Relaxed structures from a DFT study of Si at the coincidence interface of Rh(111) with O-terminated α-quartz SiO2(0001)

They can include metastable forms and reference structures, such as a clean host or a free molecule. Learned potentials proposed many of the starting structures, and made any amorphous part.

A periodic cell (O48Rh92Si21), relaxed in r2SCAN with the first 25 atoms held:
161
Lattice="9.4058 2.3273 0 -6.7184 6.982 0 1.2485 0.1723 25.9086" pbc="T T T"
Si 6.759 2.801 22.11
Si -1.368 5.138 22.058
Si 3.538 5.823 22.062
Si 2.086 1.313 22.208
O 3.373 4.377 22.746
O -1.417 3.805 22.944
O 6.399 4.162 22.872
O -1.533 6.417 23.088
O -4.511 6.906 23.083
O 6.554 1.607 23.213
O 1.36 2.375 23.244
O 3.611 6.901 23.314
Rh -2.983 6.443 24.559
Rh 3.714 4.147 24.734
Rh -0.254 1.803 24.829
Rh 5.121 1.808 24.815
Rh 1.062 4.144 24.845
Rh 6.403 4.155 24.824
Rh -0.327 6.392 24.82
Rh 5.032 6.444 24.834
Rh 1.053 8.769 24.837
Rh 3.719 8.832 24.817
Rh 2.431 1.874 24.937
Rh -1.655 4.065 24.865
Rh 2.333 6.461 24.858
Rh 2.481 0.866 1.037
Rh 3.797 3.201 1.024
Rh 6.493 3.211 1.029
Rh -2.952 5.526 1.038
Rh -0.245 5.518 1.025
Rh 5.115 5.529 1.04
Rh 1.126 7.865 1.042
Rh -0.223 0.854 1.096
Rh -1.592 3.202 1.098
Rh 1.123 3.204 1.1
Rh 2.447 5.517 1.098
Rh -1.575 7.836 1.104
Rh 3.813 7.855 1.055
Rh 2.428 2.405 3.237
Rh 5.116 2.402 3.249
Rh 7.798 2.401 3.229
Rh -4.298 4.744 3.228
Rh 3.769 4.73 3.232
Rh -5.635 7.057 3.24
Rh -0.268 7.05 3.241
Rh -0.26 2.407 3.253
Rh -1.62 4.725 3.266
Rh 1.077 4.739 3.25
Rh 6.456 4.725 3.251
Rh -2.942 7.057 3.266
Rh 2.419 7.055 3.266
Rh 1.06 1.631 5.436
Rh 3.739 1.625 5.444
Rh 6.422 1.631 5.428
Rh -2.986 3.956 5.437
Rh -0.293 3.961 5.439
Rh 2.397 3.95 5.424
Rh 5.08 3.957 5.428
Rh 7.772 3.954 5.429
Rh -4.32 6.282 5.442
Rh -1.634 6.283 5.446
Rh 1.056 6.288 5.44
Rh 3.733 6.281 5.44
Rh 2.396 8.616 5.436
Rh -0.314 0.864 7.615
Rh 2.359 0.863 7.64
Rh -1.654 3.178 7.628
Rh 1.026 3.191 7.627
Rh 3.704 3.191 7.625
Rh 6.397 3.178 7.62
Rh -3.006 5.503 7.643
Rh -0.316 5.5 7.638
Rh 2.376 5.504 7.625
Rh 5.058 5.518 7.612
Rh -1.67 7.833 7.631
Rh 1.031 7.819 7.608
Rh 3.702 7.846 7.626
Rh -0.335 2.412 9.799
Rh 5.008 2.42 9.767
Rh 7.694 2.358 9.764
Rh -1.674 4.701 9.832
Rh 0.999 4.747 9.826
Rh 3.641 4.727 9.822
Rh 6.328 4.718 9.776
Rh -5.72 7.054 9.808
Rh -3.046 7.053 9.795
Rh -0.361 7.057 9.777
Rh 4.997 7.064 9.775
Rh 2.316 2.401 9.883
Rh 2.307 7.077 9.858
Rh 7.636 3.932 11.834
Rh 3.664 1.633 11.928
Rh 6.316 1.69 11.925
Rh -3.123 3.991 11.878
Rh -1.724 6.262 11.896
Rh 3.631 6.309 11.927
Rh 0.993 1.579 11.993
Rh 2.273 4.017 12.026
Rh 4.923 3.989 12.005
Rh -4.379 6.275 12.037
Rh 0.927 6.407 12.026
Rh 2.315 8.626 11.977
Rh -0.351 4.007 12.19
O 4.945 1.436 13.642
O 9.565 2.749 13.65
Si -1.81 2.895 13.636
O 1.171 4.197 13.815
O 4.129 3.84 13.962
O 6.153 5.934 14.042
O 0.365 6.705 14.136
O -3.759 6.233 14.376
Rh -1.673 6.605 14.359
Si 4.642 2.601 14.821
Si 1.202 5.482 14.825
O -1.169 2.367 14.997
Si -0.154 1.089 15.077
Si -3.482 4.827 15.105
O 2.661 6.059 15.249
O 6.055 2.945 15.507
O 1.206 1.728 15.597
O -1.938 4.995 15.685
O 3.735 1.87 15.973
O 8.529 2.426 16.136
O 5.019 6.54 16.246
O 0.549 5.055 16.261
Si 3.498 6.153 16.631
Si 2.324 1.542 16.716
Si 7.019 2.534 16.731
Si -0.88 4.827 16.945
O -0.177 8.097 17.308
O 3.469 4.75 17.417
O -4.601 7.045 17.359
O -1.002 3.37 17.567
O 3.044 7.335 17.625
O 2.05 2.603 17.893
O 6.859 3.627 17.9
O -1.321 5.922 18.031
Si 3.816 8.551 18.372
Si 2.625 3.951 18.545
Si 7.415 4.956 18.609
Si -0.847 7.368 18.581
O 9.333 2.443 19.009
O 6.191 5.921 18.978
O 1.408 4.852 19.1
O 4.581 1.164 19.167
O 4.738 8.005 19.565
O 0.285 7.163 19.711
O 3.587 3.545 19.77
O 8.272 4.626 19.932
Si 5.694 6.875 20.185
Si 1.042 5.87 20.312
Si 4.349 2.254 20.367
Si 9.102 3.306 20.361
O 5.822 2.685 20.811
O 1.171 1.302 20.89
O -2.469 5.283 20.891
O 2.377 6.331 21.061
O 4.915 5.97 21.243
O 0.087 5.149 21.367
O 3.561 1.645 21.634
O 8.28 2.602 21.552

A periodic cell (O48Rh91Si21), relaxed in r2SCAN with the first 25 atoms held:
160
Lattice="9.4058 2.3273 0 -6.7184 6.982 0 1.2485 0.1723 25.9086" pbc="T T T"
Si 6.759 2.801 22.11
Si -1.368 5.138 22.058
Si 3.538 5.823 22.062
Si 2.086 1.313 22.208
O 3.373 4.377 22.746
O -1.417 3.805 22.944
O 6.399 4.162 22.872
O -1.533 6.417 23.088
O -4.511 6.906 23.083
O 6.554 1.607 23.213
O 1.36 2.375 23.244
O 3.611 6.901 23.314
Rh -2.983 6.443 24.559
Rh 3.714 4.147 24.734
Rh -0.254 1.803 24.829
Rh 5.121 1.808 24.815
Rh 1.062 4.144 24.845
Rh 6.403 4.155 24.824
Rh -0.327 6.392 24.82
Rh 5.032 6.444 24.834
Rh 1.053 8.769 24.837
Rh 3.719 8.832 24.817
Rh 2.431 1.874 24.937
Rh -1.655 4.065 24.865
Rh 2.333 6.461 24.858
Rh 2.504 0.878 1.043
Rh 3.823 3.209 1.034
Rh 6.517 3.217 1.036
Rh -2.926 5.533 1.05
Rh -0.22 5.526 1.028
Rh 5.14 5.535 1.044
Rh 1.152 7.874 1.045
Rh -0.198 0.862 1.104
Rh -1.566 3.211 1.107
Rh 1.153 3.216 1.107
Rh 2.477 5.529 1.109
Rh -1.549 7.845 1.117
Rh 3.841 7.867 1.058
Rh 7.849 2.416 3.241
Rh -4.246 4.762 3.235
Rh -0.208 2.424 3.263
Rh 2.48 2.422 3.25
Rh 5.169 2.418 3.272
Rh -1.566 4.744 3.275
Rh 3.822 4.746 3.251
Rh 6.51 4.744 3.262
Rh 1.132 4.758 3.26
Rh -5.582 7.075 3.253
Rh -2.889 7.074 3.283
Rh -0.216 7.067 3.253
Rh 2.474 7.072 3.283
Rh -0.221 3.985 5.445
Rh 5.159 3.983 5.446
Rh 1.129 1.656 5.451
Rh 3.816 1.657 5.462
Rh 6.503 1.657 5.457
Rh -2.918 3.982 5.46
Rh 2.473 3.983 5.453
Rh 7.847 3.977 5.451
Rh -4.251 6.318 5.462
Rh -1.558 6.303 5.47
Rh 1.135 6.319 5.454
Rh 3.814 6.314 5.455
Rh 2.476 8.639 5.458
Rh -0.214 0.888 7.648
Rh -1.552 3.212 7.645
Rh 1.117 3.233 7.633
Rh -2.903 5.539 7.647
Rh -0.206 5.559 7.625
Rh 5.151 5.55 7.628
Rh 2.458 0.89 7.656
Rh 3.8 3.218 7.655
Rh 6.502 3.215 7.652
Rh 2.47 5.544 7.676
Rh -1.566 7.879 7.666
Rh 1.135 7.875 7.654
Rh 3.805 7.873 7.679
Rh -0.211 2.437 9.815
Rh 2.461 2.457 9.85
Rh 5.143 2.462 9.805
Rh -1.555 4.74 9.835
Rh 3.785 4.762 9.839
Rh 6.533 4.77 9.792
Rh -2.928 7.094 9.818
Rh -0.228 7.098 9.807
Rh 5.153 7.095 9.823
Rh 7.848 2.421 9.886
Rh 1.148 4.776 9.852
Rh -5.584 7.071 9.882
Rh 2.482 7.066 9.932
Rh 1.128 1.724 11.94
Rh -2.893 3.998 11.926
Rh 5.221 3.998 11.904
Rh -1.588 6.295 11.88
Rh 6.443 1.716 11.973
Rh 3.726 1.836 11.998
Rh -0.17 4.03 11.952
Rh 7.871 4.031 12.034
Rh 1.049 6.444 12.026
Rh 2.505 8.664 12.036
Rh 3.735 6.196 12.097
Rh -4.252 6.374 12.081
Si 2.946 3.954 12.973
O 5.39 5.946 13.625
O 1.421 4.305 13.659
O 4.931 1.481 13.752
O 8.223 4.213 13.985
O 2.705 8.783 13.983
O 0.292 6.637 14.115
O -3.791 6.2 14.248
Rh -1.76 6.546 14.314
O 3.681 3.707 14.439
Si 9.095 3.14 14.825
Si 1.151 5.473 14.83
Si 5.716 6.987 14.816
Si 4.499 2.457 15.027
O 1.06 1.558 15.344
O -2.07 4.703 15.291
O 2.528 6.081 15.367
O 5.813 3.046 15.704
O 3.617 1.557 16.039
O 0.386 4.789 16.073
O 4.956 6.508 16.145
O 8.347 2.661 16.198
Si 2.083 1.406 16.579
Si -1.105 4.64 16.652
Si 3.482 6.084 16.665
Si 6.876 2.56 16.818
O -0.24 8.036 17.227
O -1.283 3.209 17.327
O -4.832 6.96 17.298
O 3.447 4.64 17.378
O 1.862 2.556 17.692
O -1.453 5.822 17.7
O 3.026 7.19 17.741
O 6.695 3.507 18.109
Si -0.899 7.178 18.427
Si 3.729 8.479 18.417
Si 2.582 3.78 18.452
Si 7.321 4.907 18.588
O 6.155 5.928 18.987
O 9.257 2.365 19.068
O 1.414 4.651 19.131
O -2.122 7.923 19.18
O 0.265 6.923 19.509
O 3.587 3.299 19.606
O 4.742 8.039 19.585
O -1.079 2.347 19.832
Si 5.685 6.892 20.193
Si 4.378 2.092 20.32
Si 9.097 3.342 20.346
Si 1.056 5.744 20.267
O 5.818 2.595 20.815
O 1.169 1.324 20.881
O -2.453 5.279 20.876
O 2.379 6.272 21.015
O 4.921 5.984 21.259
O 0.098 5.136 21.392
O 3.567 1.591 21.624
O 8.28 2.679 21.562

A periodic cell (O48Rh92Si21), relaxed in r2SCAN with the first 25 atoms held:
161
Lattice="9.4058 2.3273 0 -6.7184 6.982 0 1.2485 0.1723 25.9086" pbc="T T T"
Si 6.759 2.801 22.11
Si -1.368 5.138 22.058
Si 3.538 5.823 22.062
Si 2.086 1.313 22.208
O 3.373 4.377 22.746
O -1.417 3.805 22.944
O 6.399 4.162 22.872
O -1.533 6.417 23.088
O -4.511 6.906 23.083
O 6.554 1.607 23.213
O 1.36 2.375 23.244
O 3.611 6.901 23.314
Rh -2.983 6.443 24.559
Rh 3.714 4.147 24.734
Rh -0.254 1.803 24.829
Rh 5.121 1.808 24.815
Rh 1.062 4.144 24.845
Rh 6.403 4.155 24.824
Rh -0.327 6.392 24.82
Rh 5.032 6.444 24.834
Rh 1.053 8.769 24.837
Rh 3.719 8.832 24.817
Rh 2.431 1.874 24.937
Rh -1.655 4.065 24.865
Rh 2.333 6.461 24.858
Rh 2.498 0.868 1.035
Rh 3.811 3.203 1.024
Rh 6.51 3.211 1.03
Rh -2.934 5.524 1.04
Rh -0.229 5.519 1.026
Rh 5.133 5.529 1.04
Rh 1.144 7.868 1.04
Rh -0.205 0.854 1.097
Rh -1.573 3.2 1.094
Rh 1.141 3.208 1.1
Rh 2.466 5.52 1.1
Rh -1.557 7.836 1.105
Rh 3.831 7.856 1.054
Rh 2.464 2.406 3.237
Rh 5.152 2.405 3.247
Rh 7.834 2.401 3.232
Rh -4.26 4.745 3.226
Rh 1.115 4.743 3.249
Rh 3.805 4.73 3.236
Rh 6.493 4.726 3.249
Rh -5.598 7.059 3.241
Rh -0.233 7.053 3.24
Rh -0.224 2.409 3.254
Rh -1.58 4.724 3.262
Rh -2.905 7.057 3.261
Rh 2.458 7.058 3.27
Rh 1.111 1.631 5.439
Rh 3.789 1.626 5.437
Rh 6.48 1.634 5.433
Rh -2.93 3.956 5.432
Rh -0.242 3.961 5.439
Rh 2.443 3.955 5.427
Rh 5.133 3.957 5.426
Rh 7.829 3.958 5.433
Rh -4.272 6.284 5.437
Rh -1.583 6.282 5.445
Rh 1.106 6.293 5.434
Rh 3.79 6.285 5.438
Rh 2.452 8.618 5.44
Rh -0.25 0.863 7.636
Rh 2.426 0.857 7.64
Rh -1.581 3.183 7.633
Rh 1.087 3.19 7.633
Rh 3.766 3.187 7.614
Rh 6.468 3.191 7.623
Rh -2.935 5.502 7.63
Rh -0.247 5.509 7.632
Rh 2.43 5.505 7.627
Rh 5.122 5.522 7.602
Rh -1.604 7.822 7.607
Rh 3.777 7.84 7.642
Rh 1.085 7.852 7.61
Rh 5.092 2.371 9.71
Rh -0.243 2.413 9.848
Rh 7.79 2.429 9.845
Rh -1.592 4.712 9.849
Rh 3.733 4.737 9.782
Rh 6.491 4.749 9.757
Rh 1.082 4.766 9.816
Rh -5.628 7.049 9.81
Rh -2.964 7.049 9.799
Rh -0.276 7.077 9.781
Rh 2.373 7.095 9.805
Rh 5.111 7.059 9.802
Rh 2.418 2.408 9.876
Rh 5.158 3.924 11.783
Rh 3.781 1.654 11.93
Rh 6.428 1.699 11.934
Rh -1.624 6.272 11.906
Rh 3.711 6.317 11.914
Rh 1.124 1.559 11.997
Rh -2.942 3.944 11.952
Rh -0.214 4.01 12.034
Rh 2.38 3.994 12.037
Rh 7.802 4.018 12.039
Rh -4.26 6.239 12.045
Rh 1.023 6.413 12.004
Rh 2.433 8.62 11.981
Si 4.379 4.954 13.606
O 9.897 2.512 13.655
O 4.786 1.494 13.759
O 1.22 4.267 13.78
O 8.07 4.347 14.017
O 0.355 6.754 14.146
O 5.689 5.777 14.193
O -3.722 6.15 14.362
Rh -1.706 6.578 14.354
O 3.831 3.87 14.687
Si 9.133 3.42 14.786
Si 1.196 5.53 14.816
Si 4.484 2.445 15.079
Si -3.544 4.746 15.145
O 2.666 6.117 15.289
O 0.935 1.882 15.546
O -1.934 4.825 15.538
O 5.894 2.853 15.676
O 8.433 2.529 15.974
O 3.528 1.637 16.085
O 0.538 5.05 16.229
O 4.968 6.686 16.416
Si 2.017 1.544 16.685
Si 3.453 6.173 16.72
Si 7.025 2.511 16.754
Si -0.914 4.785 16.848
O -4.925 7.055 17.302
O 3.432 4.734 17.44
O -0.065 8.049 17.35
O -1.046 3.333 17.485
O 2.882 7.278 17.733
O 1.893 2.621 17.873
O 6.885 3.59 17.943
O -1.377 5.914 17.899
Si 3.686 8.515 18.412
Si 2.571 3.91 18.542
Si -0.854 7.313 18.547
Si 7.424 4.949 18.599
O 6.202 5.91 18.98
O 4.587 1.129 19.141
O 9.228 2.384 19.1
O 1.38 4.819 19.128
O 4.745 8.007 19.51
O 3.558 3.472 19.733
O 0.21 7.079 19.732
O -1.095 2.342 19.918
Si 5.694 6.884 20.165
Si 4.356 2.21 20.347
Si 1.032 5.836 20.336
Si 9.092 3.337 20.392
O 5.823 2.665 20.806
O 1.18 1.306 20.881
O -2.459 5.285 20.875
O 2.37 6.328 21.062
O 4.906 5.991 21.23
O 0.107 5.116 21.417
O 3.567 1.621 21.627
O 8.291 2.654 21.602

A periodic cell (O48Rh91Si21), relaxed in r2SCAN with the first 25 atoms held:
160
Lattice="9.4058 2.3273 0 -6.7184 6.982 0 1.2485 0.1723 25.9086" pbc="T T T"
Si 6.759 2.801 22.11
Si -1.368 5.138 22.058
Si 3.538 5.823 22.062
Si 2.086 1.313 22.208
O 3.373 4.377 22.746
O -1.417 3.805 22.944
O 6.399 4.162 22.872
O -1.533 6.417 23.088
O -4.511 6.906 23.083
O 6.554 1.607 23.213
O 1.36 2.375 23.244
O 3.611 6.901 23.314
Rh -2.983 6.443 24.559
Rh 3.714 4.147 24.734
Rh -0.254 1.803 24.829
Rh 5.121 1.808 24.815
Rh 1.062 4.144 24.845
Rh 6.403 4.155 24.824
Rh -0.327 6.392 24.82
Rh 5.032 6.444 24.834
Rh 1.053 8.769 24.837
Rh 3.719 8.832 24.817
Rh 2.431 1.874 24.937
Rh -1.655 4.065 24.865
Rh 2.333 6.461 24.858
Rh 2.515 0.874 1.045
Rh 3.832 3.206 1.04
Rh 6.526 3.216 1.039
Rh -0.212 5.522 1.031
Rh 5.148 5.53 1.048
Rh 1.159 7.869 1.048
Rh -0.185 0.857 1.107
Rh -1.555 3.205 1.106
Rh 1.165 3.212 1.112
Rh -2.914 5.528 1.054
Rh 2.485 5.524 1.114
Rh -1.539 7.843 1.121
Rh 3.851 7.861 1.061
Rh 7.871 2.407 3.244
Rh -4.224 4.753 3.239
Rh -0.188 2.414 3.267
Rh 2.502 2.413 3.257
Rh 5.19 2.409 3.282
Rh -1.544 4.734 3.278
Rh 1.152 4.748 3.272
Rh 3.843 4.737 3.263
Rh 6.532 4.734 3.267
Rh -5.561 7.067 3.26
Rh -2.867 7.067 3.29
Rh -0.191 7.06 3.257
Rh 2.498 7.065 3.291
Rh 1.164 1.649 5.461
Rh 3.842 1.644 5.482
Rh 6.534 1.645 5.46
Rh -2.879 3.967 5.458
Rh -0.184 3.974 5.456
Rh 2.507 3.978 5.471
Rh 5.196 3.966 5.469
Rh 7.882 3.968 5.459
Rh -4.215 6.297 5.466
Rh -1.523 6.293 5.466
Rh 1.17 6.303 5.465
Rh 3.85 6.294 5.466
Rh 2.509 8.627 5.47
Rh -0.161 5.534 7.641
Rh 5.201 5.537 7.643
Rh -0.172 0.873 7.654
Rh 2.504 0.871 7.661
Rh -1.507 3.194 7.661
Rh 1.16 3.207 7.659
Rh 3.842 3.203 7.673
Rh 6.548 3.201 7.664
Rh -2.858 5.519 7.662
Rh 2.512 5.525 7.708
Rh -1.512 7.852 7.668
Rh 1.179 7.861 7.65
Rh 3.852 7.857 7.678
Rh 5.199 2.439 9.806
Rh -2.867 7.07 9.814
Rh -0.156 7.077 9.814
Rh 5.201 7.076 9.825
Rh -0.175 2.404 9.854
Rh 2.514 2.418 9.867
Rh 7.903 2.397 9.885
Rh -1.49 4.706 9.855
Rh 3.833 4.749 9.871
Rh 6.532 4.724 9.857
Rh 1.208 4.751 9.904
Rh -5.566 7.042 9.889
Rh 2.52 7.088 9.921
Rh 3.853 1.621 11.927
Rh -1.51 6.271 11.895
Rh 1.167 1.589 11.961
Rh 6.537 1.716 11.969
Rh -2.82 3.976 11.952
Rh -0.143 3.99 12.027
Rh 5.206 3.989 11.971
Rh 7.927 3.969 12.008
Rh 3.871 6.419 12.044
Rh -4.19 6.314 12.074
Rh 1.157 6.506 12.073
Rh 2.501 4.051 12.224
Si 2.609 8.581 12.294
O 5.439 6.012 13.62
O 5.076 1.419 13.716
O 3.941 3.712 13.74
O 1.132 4.097 13.78
O 2.646 8.821 13.935
O 7.949 4.096 13.99
O 0.388 6.629 14.152
O -3.713 6.232 14.278
Rh -1.657 6.529 14.334
Si 4.431 2.558 14.754
Si 8.885 3.116 14.847
Si -3.625 4.689 14.831
Si 1.153 5.363 14.826
O -2.011 4.7 15.321
O 2.617 5.868 15.278
O 0.779 1.581 15.403
O 3.35 1.793 15.672
O 5.592 3.137 15.698
O 8.114 2.502 16.13
O 4.993 6.512 16.133
O 0.415 4.873 16.191
Si 1.973 1.495 16.476
Si 3.507 6.07 16.609
Si -1.082 4.617 16.705
Si 6.647 2.55 16.774
O -4.803 7.037 17.221
O -0.531 8.043 17.183
O -1.273 3.153 17.312
O 3.493 4.688 17.435
O 1.861 2.611 17.636
O 3.014 7.26 17.579
O -1.497 5.745 17.789
O 6.631 3.485 18.084
Si 3.758 8.501 18.313
Si 2.594 3.795 18.445
Si -0.968 7.142 18.451
Si 7.313 4.859 18.57
O 9.295 2.36 19.024
O 6.174 5.897 18.986
O 1.429 4.65 19.148
O -2.16 7.845 19.279
O 0.298 6.944 19.433
O 4.766 8.005 19.466
O 3.579 3.255 19.59
O -1.085 2.295 19.809
Si 1.059 5.771 20.247
Si 5.686 6.885 20.159
Si 4.369 2.079 20.346
Si 9.108 3.302 20.324
O 5.812 2.597 20.817
O 1.175 1.294 20.878
O -2.477 5.273 20.891
O 2.366 6.288 21.029
O 4.899 5.996 21.229
O 0.077 5.173 21.358
O 8.275 2.652 21.541
O 3.57 1.622 21.669

A periodic cell (O48Rh92Si21), relaxed in r2SCAN with the first 25 atoms held:
161
Lattice="9.4058 2.3273 0 -6.7184 6.982 0 1.2485 0.1723 25.9086" pbc="T T T"
Si 6.759 2.801 22.11
Si -1.368 5.138 22.058
Si 3.538 5.823 22.062
Si 2.086 1.313 22.208
O 3.373 4.377 22.746
O -1.417 3.805 22.944
O 6.399 4.162 22.872
O -1.533 6.417 23.088
O -4.511 6.906 23.083
O 6.554 1.607 23.213
O 1.36 2.375 23.244
O 3.611 6.901 23.314
Rh -2.983 6.443 24.559
Rh 3.714 4.147 24.734
Rh -0.254 1.803 24.829
Rh 5.121 1.808 24.815
Rh 1.062 4.144 24.845
Rh 6.403 4.155 24.824
Rh -0.327 6.392 24.82
Rh 5.032 6.444 24.834
Rh 1.053 8.769 24.837
Rh 3.719 8.832 24.817
Rh 2.431 1.874 24.937
Rh -1.655 4.065 24.865
Rh 2.333 6.461 24.858
Rh 2.518 0.864 1.037
Rh 3.834 3.195 1.027
Rh 6.529 3.208 1.029
Rh -2.912 5.517 1.048
Rh -0.209 5.514 1.025
Rh 5.148 5.522 1.04
Rh 1.164 7.862 1.04
Rh -0.18 0.85 1.096
Rh -1.55 3.197 1.093
Rh 1.168 3.205 1.104
Rh 2.488 5.516 1.107
Rh -1.534 7.829 1.107
Rh 3.853 7.853 1.052
Rh 2.507 2.395 3.239
Rh 7.88 2.394 3.227
Rh -4.219 4.734 3.228
Rh 3.846 4.718 3.243
Rh 6.535 4.718 3.242
Rh -5.554 7.049 3.244
Rh -0.184 7.045 3.242
Rh -0.182 2.398 3.253
Rh 5.2 2.393 3.253
Rh -1.537 4.714 3.263
Rh 1.157 4.732 3.258
Rh -2.858 7.048 3.27
Rh 2.504 7.046 3.279
Rh 1.172 1.625 5.441
Rh 3.859 1.619 5.44
Rh 6.548 1.623 5.432
Rh -2.866 3.937 5.436
Rh -0.173 3.95 5.439
Rh 2.513 3.942 5.442
Rh 5.196 3.94 5.431
Rh 7.889 3.947 5.434
Rh -4.207 6.274 5.438
Rh -1.51 6.269 5.442
Rh 3.854 6.269 5.448
Rh 2.515 8.605 5.443
Rh 1.18 6.276 5.451
Rh 2.515 0.846 7.619
Rh -0.17 0.852 7.629
Rh -1.502 3.17 7.632
Rh 1.173 3.182 7.646
Rh 3.86 3.172 7.636
Rh 6.569 3.169 7.636
Rh -2.84 5.484 7.618
Rh -0.153 5.501 7.625
Rh 5.215 5.48 7.592
Rh -1.483 7.831 7.612
Rh 1.194 7.826 7.635
Rh 3.857 7.815 7.635
Rh 2.518 5.493 7.69
Rh 5.222 6.985 9.718
Rh -2.81 7.057 9.711
Rh -0.156 2.375 9.85
Rh 2.541 2.373 9.838
Rh 5.216 2.399 9.778
Rh 7.895 2.379 9.848
Rh -1.479 4.672 9.844
Rh 3.847 4.699 9.839
Rh 6.563 4.688 9.845
Rh -0.155 7.035 9.793
Rh -5.554 7.053 9.759
Rh 1.212 4.697 9.886
Rh 2.53 7.024 9.902
Rh -4.148 6.223 11.74
Rh 3.904 1.575 11.914
Rh -2.816 3.943 11.94
Rh 5.204 3.951 11.945
Rh -1.527 6.24 11.913
Rh 1.238 1.595 12.027
Rh 6.544 1.657 11.959
Rh -0.13 3.947 12.026
Rh 7.917 3.94 12.026
Rh 3.914 6.315 11.985
Rh 1.133 6.364 12.045
Rh 2.506 8.586 11.987
Rh 2.517 4.002 12.226
O 3.982 3.786 13.745
O 5.511 6.157 13.685
Si -4.94 6.948 13.656
O 5.053 1.452 13.778
O 1.156 4.095 13.82
O 7.943 3.955 14.018
O 0.366 6.606 14.157
Rh -1.649 6.573 14.422
O 3.035 8.895 14.386
O -3.788 6.316 14.748
Si 4.397 2.617 14.773
Si 1.167 5.363 14.85
Si 8.884 3.186 15.033
Si -3.565 4.658 14.993
O 2.628 5.896 15.308
O -1.963 4.722 15.413
O 0.649 1.795 15.66
O 3.23 1.919 15.667
O 5.527 3.174 15.77
O 8.05 2.503 16.222
O 0.454 4.901 16.247
O 5.033 6.427 16.245
Si 1.938 1.611 16.61
Si 3.502 6.079 16.654
Si 6.576 2.58 16.84
Si -1.028 4.638 16.795
O -0.596 8.067 17.226
O -4.823 7.107 17.263
O -1.247 3.17 17.382
O 3.48 4.713 17.494
O 3.02 7.304 17.583
O 1.895 2.638 17.829
O -1.472 5.756 17.875
O 6.588 3.523 18.141
Si 3.745 8.542 18.34
Si -1.007 7.185 18.514
Si 2.602 3.876 18.558
Si 7.299 4.885 18.62
O 9.27 2.387 19.04
O 6.166 5.94 18.994
O 1.41 4.756 19.163
O -2.225 7.913 19.286
O 0.251 7.03 19.515
O 4.753 8.04 19.489
O 3.582 3.372 19.72
O -1.111 2.313 19.866
Si 5.677 6.917 20.174
Si 1.04 5.848 20.289
Si 4.356 2.129 20.386
Si 9.102 3.32 20.351
O 5.825 2.596 20.813
O 1.182 1.307 20.873
O -2.473 5.296 20.89
O 2.366 6.337 21.05
O 4.897 6.007 21.228
O 0.084 5.187 21.379
O 8.284 2.65 21.562
O 3.577 1.632 21.7
